Relaxed structures from a DFT study of interstitial B at the 90° Shockley partial in Si (Fd-3m)

They can include metastable forms and reference structures, such as a clean host or a free molecule. Learned potentials proposed many of the starting structures, and made any amorphous part.

The defect in the dipole's cell (BSi576, charge +1), relaxed in r2SCAN:
577
Lattice="18.8433 -18.9121 -0.0004 21.0148 18.9121 -0.0003 0 0 15.3992" pbc="T T T"
Si 16.471 -12.978 0.029
Si 23.093 -12.982 0.04
Si 18.684 -12.192 0.03
Si 25.267 -12.142 0.037
Si 11.935 -9.846 0.02
Si 7.477 -6.661 0.044
Si 9.706 -5.789 0.039
Si 30.768 3.367 0.019
Si 30.74 5.787 0.02
Si 32.962 6.668 0.029
Si 26.259 9.052 -0.001
Si 28.499 9.849 0.024
Si 15.165 12.193 0.043
Si 21.756 12.213 0.031
Si 17.341 13.017 0.035
Si 23.971 12.999 0.04
Si 21.017 -16.146 0.088
Si 16.58 -15.334 0.062
Si 9.695 -3.372 0.062
Si 31.873 -2.832 0.071
Si 5.071 -2.749 0.099
Si 32.13 -0.513 0.143
Si 38.005 -0.385 0.133
Si 35.391 2.769 0.058
Si 8.65 2.9 0.125
Si 4.35 3.575 0.094
Si 17.237 15.372 0.084
Si 23.874 15.359 0.08
Si 19.424 16.166 0.08
Si 4.744 -0.392 0.25
Si 2.489 0.407 0.176
Si 35.777 0.423 0.18
Si 9.091 0.621 0.527
Si 11.359 0.631 1.423
Si 15.741 -0.394 1.693
Si 24.677 0.399 1.725
B 32.717 0.445 1.725
Si 26.441 -3.572 1.845
Si 13.146 -3.473 1.821
Si 19.891 -3.542 1.832
Si 15.446 -2.74 1.82
Si 22.127 -2.737 1.829
Si 28.961 -0.536 1.763
Si 22.409 -0.388 1.766
Si 18.002 0.399 1.76
Si 18.284 2.748 1.819
Si 24.979 2.744 1.833
Si 11.777 2.913 1.783
Si 27.287 3.465 1.843
Si 13.991 3.601 1.804
Si 20.52 3.554 1.834
Si 14.054 5.94 1.845
Si 15.32 -12.222 1.949
Si 15.29 -9.847 1.919
Si 21.951 -9.839 1.917
Si 28.523 -9.789 1.871
Si 17.523 -9.059 1.912
Si 10.816 -9.03 1.946
Si 24.148 -9.03 1.912
Si 30.731 -6.762 1.873
Si 17.553 -6.694 1.874
Si 24.167 -6.686 1.879
Si 13.084 -5.855 1.874
Si 19.786 -5.902 1.87
Si 26.375 -5.912 1.865
Si 28.664 -2.871 1.872
Si 32.045 2.471 1.869
Si 27.347 5.849 1.884
Si 20.631 5.913 1.869
Si 29.609 6.604 1.938
Si 16.258 6.711 1.867
Si 22.865 6.701 1.879
Si 9.69 6.806 1.861
Si 29.617 9.017 1.946
Si 16.281 9.056 1.906
Si 22.9 9.065 1.914
Si 11.903 9.828 1.869
Si 25.132 9.846 1.925
Si 18.476 9.862 1.913
Si 17.704 -16.137 2
Si 19.901 -15.345 2.004
Si 13.088 -13.036 1.958
Si 19.793 -12.989 1.961
Si 21.991 -12.194 1.959
Si 10.827 -6.624 1.951
Si 6.321 -5.89 1.973
Si 32.9 -5.936 1.972
Si 6.248 -3.516 2.011
Si 34.969 -2.691 2.001
Si 8.467 -2.649 2.022
Si 5.444 2.771 2.029
Si 34.213 3.497 1.986
Si 7.572 3.665 2.037
Si 7.512 5.997 1.967
Si 18.44 12.218 1.952
Si 25.109 12.217 1.959
Si 20.64 13.007 1.96
Si 20.537 15.363 1.999
Si 22.734 16.154 2.01
Si 32.843 -3.587 2.053
Si 1.417 -0.397 2.094
Si 34.579 -0.321 2.059
Si 39.025 0.416 2.078
Si 5.81 0.423 2.199
Si 8.089 -0.311 2.386
Si 31.091 -0.042 2.625
Si 12.374 -0.303 3.417
Si 27.829 0.321 3.641
Si 14.667 0.408 3.592
Si 12.024 -2.646 3.737
Si 19.077 -0.399 3.691
Si 25.601 -0.41 3.7
Si 21.332 0.41 3.7
Si 14.998 2.752 3.72
Si 17.219 3.543 3.746
Si 10.777 3.763 3.733
Si 18.634 -9.845 3.842
Si 25.221 -9.828 3.842
Si 14.165 -9.057 3.839
Si 20.848 -9.054 3.837
Si 27.418 -9.056 3.8
Si 14.194 -6.673 3.802
Si 20.871 -6.697 3.8
Si 27.409 -6.738 3.793
Si 29.63 -6.07 3.8
Si 16.447 -5.904 3.794
Si 23.083 -5.898 3.798
Si 29.605 -3.768 3.811
Si 16.546 -3.54 3.751
Si 23.17 -3.544 3.763
Si 18.807 -2.751 3.754
Si 25.385 -2.761 3.76
Si 28.368 2.636 3.788
Si 21.607 2.761 3.755
Si 30.758 3.237 3.828
Si 23.87 3.547 3.76
Si 30.736 5.71 3.843
Si 17.324 5.901 3.785
Si 23.973 5.91 3.798
Si 10.782 6.069 3.774
Si 12.999 6.75 3.773
Si 19.539 6.704 3.797
Si 26.229 6.671 3.809
Si 13 9.072 3.794
Si 19.571 9.064 3.832
Si 26.258 9.052 3.844
Si 15.195 9.851 3.83
Si 21.787 9.854 3.842
Si 21.012 -16.152 3.938
Si 16.562 -15.349 3.919
Si 16.457 -12.991 3.882
Si 23.085 -12.993 3.89
Si 18.672 -12.204 3.879
Si 25.257 -12.16 3.886
Si 11.926 -9.865 3.867
Si 7.479 -6.664 3.89
Si 9.707 -5.791 3.888
Si 9.697 -3.373 3.91
Si 5.07 -2.749 3.947
Si 35.365 2.757 3.936
Si 4.344 3.568 3.943
Si 32.946 6.641 3.877
Si 28.499 9.846 3.868
Si 15.165 12.189 3.875
Si 21.755 12.214 3.878
Si 17.335 13.026 3.873
Si 23.971 12.999 3.888
Si 17.234 15.385 3.909
Si 23.873 15.358 3.927
Si 19.419 16.169 3.928
Si 31.714 -2.872 4.006
Si 37.913 -0.392 3.986
Si 2.487 0.404 4.025
Si 35.633 0.399 4.031
Si 8.651 2.9 3.974
Si 4.744 -0.393 4.098
Si 9.095 0.622 4.376
Si 31.02 -0.703 4.782
Si 11.363 0.632 5.272
Si 28.798 -0.697 5.491
Si 15.742 -0.394 5.543
Si 18.003 0.397 5.611
Si 24.586 0.417 5.635
Si 11.779 2.914 5.632
Si 28.519 -9.798 5.722
Si 30.733 -6.793 5.73
Si 17.552 -6.693 5.725
Si 24.128 -6.724 5.73
Si 26.328 -5.973 5.717
Si 13.083 -5.857 5.722
Si 19.784 -5.903 5.722
Si 26.337 -3.651 5.699
Si 13.147 -3.475 5.67
Si 19.885 -3.544 5.688
Si 28.53 -2.988 5.709
Si 15.446 -2.74 5.67
Si 22.116 -2.739 5.689
Si 22.352 -0.386 5.65
Si 18.284 2.747 5.668
Si 24.952 2.755 5.693
Si 27.255 3.494 5.702
Si 13.993 3.601 5.652
Si 20.52 3.553 5.683
Si 14.054 5.941 5.692
Si 20.631 5.912 5.717
Si 27.335 5.866 5.736
Si 16.259 6.711 5.713
Si 22.864 6.701 5.727
Si 9.688 6.798 5.712
Si 16.281 9.056 5.748
Si 11.903 9.805 5.724
Si 13.092 -13.015 5.812
Si 19.783 -12.999 5.811
Si 15.32 -12.21 5.801
Si 21.98 -12.208 5.808
Si 21.933 -9.858 5.768
Si 15.293 -9.84 5.769
Si 17.524 -9.056 5.762
Si 24.127 -9.06 5.763
Si 10.815 -9.035 5.792
Si 10.827 -6.627 5.799
Si 32.907 -5.975 5.806
Si 6.322 -5.89 5.818
Si 31.958 2.662 5.844
Si 34.182 3.529 5.842
Si 7.509 5.992 5.817
Si 29.609 6.582 5.768
Si 29.619 9.004 5.782
Si 22.9 9.064 5.761
Si 25.132 9.846 5.772
Si 18.476 9.864 5.757
Si 18.438 12.221 5.792
Si 25.109 12.217 5.806
Si 20.639 13.007 5.806
Si 20.535 15.362 5.846
Si 17.697 -16.144 5.851
Si 19.894 -15.353 5.854
Si 32.858 -3.637 5.888
Si 6.249 -3.517 5.857
Si 34.99 -2.758 5.861
Si 8.469 -2.649 5.87
Si 1.4 -0.401 5.931
Si 38.997 0.407 5.91
Si 5.444 2.768 5.878
Si 7.571 3.661 5.886
Si 22.733 16.153 5.857
Si 34.607 -0.42 5.999
Si 5.813 0.421 6.046
Si 8.092 -0.311 6.234
Si 32.355 0.358 6.289
Si 12.377 -0.302 7.267
Si 27.93 0.321 7.427
Si 14.671 0.41 7.445
Si 25.667 -0.405 7.525
Si 27.413 -6.742 7.642
Si 29.634 -6.068 7.645
Si 16.448 -5.902 7.645
Si 29.628 -3.767 7.625
Si 16.544 -3.538 7.604
Si 23.168 -3.54 7.625
Si 25.382 -2.754 7.616
Si 18.803 -2.75 7.611
Si 12.025 -2.645 7.586
Si 19.058 -0.396 7.556
Si 21.301 0.416 7.578
Si 28.375 2.661 7.613
Si 14.998 2.755 7.571
Si 21.597 2.765 7.612
Si 17.221 3.543 7.596
Si 23.858 3.557 7.621
Si 10.776 3.759 7.583
Si 17.325 5.9 7.633
Si 10.782 6.064 7.625
Si 13.001 6.74 7.625
Si 19.539 6.704 7.645
Si 13.003 9.059 7.648
Si 16.458 -12.988 7.731
Si 23.084 -12.995 7.739
Si 18.673 -12.203 7.73
Si 25.256 -12.163 7.737
Si 11.929 -9.85 7.719
Si 18.634 -9.843 7.693
Si 25.221 -9.831 7.692
Si 20.848 -9.053 7.689
Si 27.418 -9.059 7.652
Si 14.168 -9.049 7.69
Si 7.479 -6.664 7.734
Si 14.195 -6.668 7.653
Si 20.871 -6.695 7.654
Si 23.082 -5.896 7.652
Si 9.707 -5.79 7.735
Si 30.717 3.377 7.735
Si 30.716 5.792 7.725
Si 23.967 5.918 7.652
Si 26.222 6.684 7.663
Si 32.948 6.663 7.732
Si 19.572 9.063 7.678
Si 26.255 9.061 7.695
Si 15.198 9.838 7.678
Si 28.5 9.845 7.708
Si 21.788 9.851 7.691
Si 15.171 12.172 7.722
Si 21.757 12.211 7.725
Si 17.344 13.003 7.729
Si 23.972 12.997 7.736
Si 21.013 -16.153 7.784
Si 16.561 -15.347 7.767
Si 9.697 -3.373 7.759
Si 31.755 -2.882 7.814
Si 5.072 -2.751 7.794
Si 37.944 -0.394 7.849
Si 35.363 2.761 7.775
Si 8.65 2.898 7.824
Si 4.346 3.566 7.791
Si 17.248 15.354 7.776
Si 23.876 15.357 7.774
Si 19.424 16.162 7.779
Si 4.742 -0.395 7.941
Si 2.484 0.401 7.86
Si 35.684 0.404 7.899
Si 31.311 -0.604 8.22
Si 9.096 0.62 8.225
Si 11.363 0.631 9.121
Si 29.057 -0.615 9.203
Si 15.739 -0.391 9.401
Si 26.422 -3.59 9.535
Si 13.147 -3.47 9.521
Si 19.886 -3.541 9.543
Si 28.638 -2.902 9.523
Si 15.446 -2.737 9.523
Si 22.117 -2.735 9.545
Si 22.384 -0.384 9.494
Si 17.999 0.401 9.477
Si 24.636 0.412 9.466
Si 18.282 2.751 9.524
Si 24.962 2.756 9.538
Si 11.778 2.913 9.483
Si 27.263 3.496 9.542
Si 13.992 3.601 9.505
Si 20.518 3.557 9.541
Si 14.053 5.941 9.548
Si 15.295 -9.835 9.619
Si 21.946 -9.844 9.618
Si 28.52 -9.802 9.573
Si 17.526 -9.053 9.613
Si 10.815 -9.021 9.644
Si 24.142 -9.039 9.612
Si 30.737 -6.796 9.574
Si 17.555 -6.69 9.577
Si 24.158 -6.695 9.578
Si 10.827 -6.617 9.65
Si 13.084 -5.851 9.573
Si 19.786 -5.9 9.575
Si 26.364 -5.928 9.561
Si 20.629 5.916 9.571
Si 27.335 5.874 9.583
Si 29.593 6.641 9.634
Si 16.26 6.706 9.563
Si 22.863 6.704 9.583
Si 9.688 6.795 9.563
Si 16.284 9.049 9.599
Si 29.61 9.041 9.641
Si 22.899 9.066 9.615
Si 11.904 9.802 9.573
Si 25.131 9.849 9.626
Si 18.481 9.854 9.61
Si 18.448 12.206 9.645
Si 17.709 -16.138 9.695
Si 19.904 -15.346 9.701
Si 13.097 -13.011 9.659
Si 19.792 -12.991 9.659
Si 15.324 -12.205 9.65
Si 21.989 -12.197 9.658
Si 32.917 -5.99 9.652
Si 6.323 -5.893 9.667
Si 32.863 -3.662 9.706
Si 6.249 -3.519 9.707
Si 34.989 -2.76 9.705
Si 8.468 -2.65 9.72
Si 31.964 2.665 9.685
Si 5.443 2.767 9.727
Si 34.188 3.53 9.686
Si 7.57 3.66 9.736
Si 7.509 5.991 9.668
Si 25.108 12.218 9.658
Si 20.646 13.001 9.655
Si 20.546 15.356 9.692
Si 22.742 16.15 9.706
Si 1.428 -0.401 9.781
Si 39.04 0.416 9.754
Si 34.628 -0.413 9.851
Si 5.811 0.42 9.891
Si 32.347 0.327 10.026
Si 8.09 -0.312 10.081
Si 12.37 -0.302 11.119
Si 28.056 0.331 11.196
Si 25.76 -0.39 11.342
Si 14.661 0.41 11.297
Si 12.023 -2.645 11.438
Si 19.083 -0.395 11.409
Si 21.342 0.413 11.431
Si 14.996 2.754 11.423
Si 10.775 3.761 11.435
Si 18.644 -9.835 11.542
Si 25.227 -9.824 11.541
Si 27.423 -9.05 11.499
Si 14.173 -9.04 11.539
Si 20.858 -9.044 11.538
Si 14.198 -6.661 11.503
Si 20.885 -6.686 11.503
Si 27.424 -6.731 11.487
Si 29.643 -6.058 11.487
Si 16.452 -5.897 11.496
Si 23.1 -5.882 11.499
Si 29.654 -3.756 11.459
Si 16.547 -3.534 11.456
Si 23.201 -3.526 11.466
Si 18.808 -2.746 11.464
Si 25.424 -2.733 11.45
Si 28.402 2.676 11.451
Si 21.608 2.765 11.463
Si 17.217 3.548 11.451
Si 23.871 3.55 11.473
Si 17.322 5.906 11.489
Si 23.972 5.913 11.505
Si 10.781 6.066 11.477
Si 12.998 6.748 11.479
Si 19.538 6.706 11.5
Si 26.226 6.679 11.516
Si 13.001 9.07 11.504
Si 19.571 9.064 11.535
Si 26.256 9.059 11.548
Si 15.202 9.832 11.53
Si 21.787 9.853 11.544
Si 21.017 -16.15 11.634
Si 16.579 -15.337 11.613
Si 16.469 -12.979 11.579
Si 23.088 -12.99 11.589
Si 18.683 -12.195 11.579
Si 25.26 -12.157 11.586
Si 11.934 -9.838 11.567
Si 7.476 -6.657 11.591
Si 9.706 -5.787 11.588
Si 9.695 -3.371 11.611
Si 31.793 -2.917 11.645
Si 5.073 -2.752 11.646
Si 35.384 2.773 11.615
Si 30.73 3.421 11.554
Si 4.348 3.57 11.642
Si 30.723 5.825 11.564
Si 32.959 6.679 11.577
Si 28.496 9.856 11.572
Si 15.181 12.162 11.567
Si 21.757 12.212 11.579
Si 17.352 12.998 11.575
Si 23.973 12.997 11.589
Si 17.263 15.348 11.608
Si 23.876 15.356 11.628
Si 19.439 16.159 11.622
Si 37.998 -0.394 11.688
Si 2.5 0.405 11.713
Si 35.761 0.42 11.706
Si 8.649 2.899 11.675
Si 4.751 -0.394 11.792
Si 31.327 -0.644 11.942
Si 9.089 0.62 12.076
Si 29.127 -0.602 13.027
Si 11.357 0.631 12.973
Si 15.737 -0.392 13.245
Si 22.448 -0.383 13.345
Si 17.997 0.401 13.316
Si 24.733 0.402 13.316
Si 11.776 2.912 13.334
Si 28.522 -9.789 13.423
Si 30.736 -6.763 13.431
Si 17.563 -6.682 13.425
Si 24.17 -6.686 13.427
Si 13.084 -5.852 13.424
Si 19.796 -5.893 13.423
Si 26.378 -5.914 13.407
Si 26.443 -3.576 13.377
Si 13.145 -3.472 13.371
Si 19.904 -3.534 13.389
Si 28.659 -2.873 13.351
Si 15.443 -2.738 13.372
Si 22.143 -2.729 13.389
Si 18.283 2.75 13.371
Si 24.986 2.752 13.39
Si 27.286 3.485 13.392
Si 13.99 3.601 13.355
Si 20.52 3.556 13.388
Si 14.053 5.941 13.397
Si 20.63 5.915 13.421
Si 27.346 5.864 13.435
Si 16.257 6.714 13.42
Si 22.864 6.703 13.432
Si 9.689 6.805 13.414
Si 11.901 9.827 13.43
Si 17.714 -16.135 13.545
Si 13.117 -12.983 13.505
Si 19.796 -12.986 13.51
Si 15.34 -12.188 13.499
Si 21.993 -12.192 13.508
Si 15.305 -9.822 13.468
Si 21.953 -9.837 13.468
Si 10.817 -9.024 13.497
Si 17.535 -9.044 13.462
Si 24.149 -9.029 13.462
Si 10.827 -6.62 13.501
Si 32.93 -6 13.498
Si 6.321 -5.889 13.523
Si 32.897 -3.677 13.541
Si 35.019 -2.768 13.537
Si 32.51 0.443 13.541
Si 31.996 2.752 13.481
Si 34.225 3.568 13.527
Si 7.511 5.997 13.518
Si 29.605 6.627 13.493
Si 29.614 9.032 13.497
Si 16.279 9.061 13.46
Si 22.899 9.066 13.466
Si 25.132 9.846 13.478
Si 18.477 9.861 13.465
Si 18.442 12.216 13.504
Si 25.109 12.217 13.511
Si 20.643 13.003 13.509
Si 20.539 15.358 13.55
Si 19.909 -15.341 13.552
Si 6.248 -3.516 13.561
Si 8.467 -2.649 13.572
Si 1.44 -0.397 13.631
Si 39.06 0.42 13.607
Si 5.443 2.77 13.579
Si 7.571 3.664 13.587
Si 22.737 16.152 13.559
Si 34.747 -0.41 13.659
Si 5.809 0.422 13.747
Si 8.088 -0.311 13.935
Si 12.371 -0.303 14.968
Si 28.209 0.315 15.095
Si 14.663 0.409 15.144
Si 19.078 -0.396 15.242
Si 25.85 -0.404 15.217
Si 27.44 -9.016 15.35
Si 27.451 -6.685 15.339
Si 29.67 -5.959 15.345
Si 16.451 -5.899 15.343
Si 23.105 -5.88 15.347
Si 29.683 -3.623 15.323
Si 16.547 -3.537 15.301
Si 23.213 -3.523 15.315
Si 18.807 -2.747 15.304
Si 25.445 -2.737 15.303
Si 12.023 -2.645 15.288
Si 21.334 0.411 15.252
Si 28.437 2.67 15.305
Si 14.996 2.753 15.271
Si 21.61 2.762 15.307
Si 17.218 3.545 15.298
Si 23.874 3.548 15.315
Si 10.775 3.762 15.284
Si 17.323 5.903 15.337
Si 10.782 6.067 15.325
Si 12.999 6.749 15.326
Si 19.538 6.706 15.349
Si 13.002 9.071 15.349
Si 18.645 -9.834 15.392
Si 25.241 -9.804 15.391
Si 14.172 -9.046 15.389
Si 20.859 -9.041 15.387
Si 14.197 -6.665 15.353
Si 20.888 -6.683 15.351
Si 23.974 5.91 15.351
Si 26.23 6.67 15.365
Si 19.571 9.065 15.385
Si 15.195 9.854 15.392
Si 21.787 9.853 15.394
